Relaxed structures: F-43m ZnTe(110) on Cmc21 Gd3GaO6(110)

3 cells of ZnTe(110) on 2 of Gd3GaO6(110), with [1-1-2] along [1-10]; the film is strained by +3.4% and −4.2% in the plane and +0.8% along its normal. The learned potential PET-MAD placed the film on the substrate, for up to three pairs of terminations. DFT then relaxed up to 6 Å on each side of the interface, with the rest of the substrate held and the rest of the film rigid, and the same atoms of each slab alone.

The interface (12 Ga, 36 Gd, 72 O, 27 Te and 27 Zn atoms), relaxed in r2SCAN+rVV10:
174
Lattice="0 7.1407 0 -10.8969 0 0 0 0 53.76" pbc="T T F"
O -9.717 6.855 7.22
O -4.268 6.855 7.22
O -9.593 2.862 7.471
O -4.144 2.862 7.471
Gd -10.438 4.82 7.498
Gd -4.989 4.82 7.498
Ga -10.406 1.279 7.952
Ga -4.958 1.279 7.952
O -6.751 1.398 8.271
O -1.303 1.398 8.271
O -6.684 4.799 8.741
O -1.236 4.799 8.741
Gd -7.948 6.745 8.847
Gd -2.499 6.745 8.847
O -9.342 4.996 9.306
O -3.894 4.996 9.306
Gd -8.13 3.044 9.377
Gd -2.681 3.044 9.377
O -9.433 1.11 9.622
O -3.984 1.11 9.622
O -6.743 6.877 10.728
O -1.294 6.877 10.728
Gd -10.889 4.856 10.909
Gd -5.44 4.856 10.909
O -6.676 2.964 11.111
O -1.228 2.964 11.111
O -9.405 3.222 11.398
O -3.957 3.222 11.398
Gd -10.637 1.367 11.51
Gd -5.189 1.367 11.51
O -9.585 6.468 12.119
O -4.137 6.468 12.119
Ga -7.759 6.652 12.257
Ga -2.311 6.652 12.257
O -6.8 5.167 12.868
O -1.352 5.167 12.868
Gd -7.929 3.183 12.989
Gd -2.481 3.183 12.989
O -7.005 0.855 13.329
O -1.556 0.855 13.329
O -9.729 1.53 13.867
O -4.281 1.53 13.867
Gd -10.653 6.341 14.207
Gd -5.205 6.341 14.207
O -9.524 4.358 14.328
O -4.076 4.358 14.328
Ga -10.483 2.873 14.939
Ga -5.035 2.873 14.939
O -6.854 3.081 15.105
O -1.406 3.081 15.105
Gd -7.929 1.04 15.675
Gd -2.481 1.04 15.675
O -6.688 6.309 15.857
O -1.239 6.309 15.857
O -9.412 6.579 16.073
O -3.963 6.579 16.073
Gd -8.181 4.657 16.363
Gd -2.732 4.657 16.363
O -9.524 2.607 16.523
O -4.076 2.607 16.523
O -6.8 1.363 17.636
O -1.352 1.363 17.636
Gd -5.457 6.453 17.796
Gd -0.008 6.453 17.796
O -6.688 4.531 18.085
O -1.239 4.531 18.085
O -9.412 4.802 18.301
O -3.963 4.802 18.301
Gd -10.653 2.929 18.483
Gd -5.205 2.929 18.483
O -9.578 0.888 19.053
O -4.13 0.888 19.053
Ga -7.759 1.097 19.22
Ga -2.311 1.097 19.22
O -6.8 6.752 19.83
O -1.352 6.752 19.83
Gd -7.929 4.769 19.951
Gd -2.481 4.769 19.951
O -7.005 2.44 20.291
O -1.556 2.44 20.291
O -9.729 3.115 20.83
O -4.281 3.115 20.83
Gd -10.653 0.786 21.17
Gd -5.205 0.786 21.17
O -9.524 5.944 21.291
O -4.076 5.944 21.291
Ga -10.486 4.469 21.879
Ga -5.044 4.46 21.877
O -6.856 4.67 22.087
O -1.403 4.659 22.052
Gd -7.942 2.606 22.643
Gd -2.468 2.617 22.643
O -1.24 0.731 22.822
O -6.678 0.758 22.809
O -9.41 0.978 23.044
O -3.945 1.003 23.035
Gd -2.734 6.216 23.301
Gd -8.173 6.253 23.334
O -9.512 4.237 23.452
O -4.103 4.211 23.455
O -6.769 2.894 24.581
O -1.284 2.928 24.562
Gd -0.015 0.857 24.805
Gd -5.375 0.983 24.77
O -1.196 5.975 24.969
O -6.675 6.269 25.045
O -3.977 6.337 25.332
Gd -10.601 4.327 25.405
Gd -5.299 4.451 25.392
O -9.411 6.317 25.469
O -9.481 2.378 25.802
O -4.075 2.607 25.874
Ga -7.75 2.695 26.194
Ga -2.292 2.659 26.154
O -1.527 1.073 26.583
Gd -2.377 6.263 26.761
O -6.635 1.304 26.907
O -7.332 4.318 26.927
Gd -7.808 6.428 26.869
O -1.55 4.065 27.158
Zn -6.124 2.046 28.703
Te -4.676 4.248 28.885
Zn -1.985 3.998 29.093
Te -8.754 1.883 29.164
Te -1.137 6.449 29.572
Zn -9.578 6.799 30.008
Te -4.976 0.674 31.047
Zn -5.579 5.277 31.148
Te -1.273 2.87 31.345
Zn -9.551 2.827 31.45
Te -8.304 5.151 31.418
Zn -2.386 0.524 31.488
Zn -5.782 1.659 33.382
Te -4.858 4.128 33.427
Te -8.466 1.687 33.524
Zn -2.217 4.069 33.48
Zn -9.446 6.415 33.478
Te -1.234 6.478 33.531
Te -4.871 0.528 35.642
Zn -2.203 0.484 35.641
Zn -9.468 2.864 35.641
Te -1.239 2.909 35.642
Zn -5.835 5.244 35.641
Te -8.504 5.289 35.642
Te -8.504 1.719 37.809
Zn -5.835 1.674 37.809
Te -4.871 4.099 37.809
Zn -2.203 4.054 37.809
Zn -9.468 6.434 37.809
Te -1.239 6.479 37.809
Te -4.871 0.528 39.977
Zn -2.203 0.484 39.977
Zn -9.468 2.864 39.977
Te -1.239 2.909 39.977
Zn -5.835 5.244 39.977
Te -8.504 5.289 39.977
Zn -5.849 1.681 42.112
Zn -2.217 4.061 42.112
Zn -9.481 6.441 42.112
Te -8.516 1.729 42.158
Te -4.884 4.109 42.158
Te -1.252 6.489 42.158
Te -4.876 0.522 44.272
Te -1.244 2.902 44.272
Te -8.509 5.283 44.272
Zn -2.197 0.469 44.382
Zn -9.461 2.85 44.382
Zn -5.829 5.23 44.382
Zn -6.142 2.037 45.939
Zn -2.51 4.418 45.939
Zn -9.774 6.798 45.939
Te -8.619 1.847 46.662
Te -4.986 4.227 46.662
Te -1.354 6.607 46.662

The strained slab of F-43m ZnTe(110) alone (27 Te and 27 Zn atoms), relaxed in r2SCAN+rVV10:
54
Lattice="0 7.1407 0 -10.8969 0 0 0 0 30.72" pbc="T T F"
Te -8.616 1.829 6.507
Te -4.984 4.21 6.508
Te -1.353 6.589 6.507
Zn -6.144 2.027 7.235
Zn -2.513 4.406 7.235
Zn -9.777 6.787 7.234
Zn -2.198 0.452 8.788
Zn -9.461 2.832 8.789
Zn -5.83 5.214 8.789
Te -4.878 0.506 8.897
Te -1.245 2.884 8.898
Te -8.51 5.265 8.897
Te -8.519 1.707 11.012
Te -4.887 4.088 11.011
Te -1.255 6.468 11.011
Zn -5.852 1.663 11.056
Zn -2.22 4.042 11.056
Zn -9.485 6.423 11.056
Te -4.875 0.506 13.192
Zn -2.207 0.461 13.192
Zn -9.471 2.841 13.192
Te -1.243 2.886 13.192
Zn -5.839 5.222 13.192
Te -8.507 5.266 13.192
Te -8.507 1.696 15.36
Zn -5.839 1.651 15.36
Zn -2.207 4.031 15.36
Te -4.875 4.076 15.36
Zn -9.471 6.412 15.36
Te -1.243 6.456 15.36
Te -4.875 0.506 17.528
Zn -2.207 0.461 17.527
Zn -9.471 2.841 17.527
Te -1.243 2.886 17.528
Zn -5.839 5.222 17.527
Te -8.507 5.266 17.528
Te -8.52 1.706 19.709
Zn -5.853 1.658 19.663
Zn -2.22 4.038 19.663
Te -4.888 4.086 19.709
Zn -9.485 6.418 19.663
Te -1.255 6.466 19.709
Te -4.88 0.499 21.823
Te -1.248 2.88 21.823
Te -8.512 5.26 21.823
Zn -2.2 0.447 21.932
Zn -9.465 2.827 21.932
Zn -5.833 5.207 21.932
Zn -6.146 2.014 23.489
Zn -2.513 4.395 23.489
Zn -9.778 6.775 23.489
Te -8.622 1.824 24.213
Te -4.99 4.204 24.213
Te -1.358 6.584 24.213
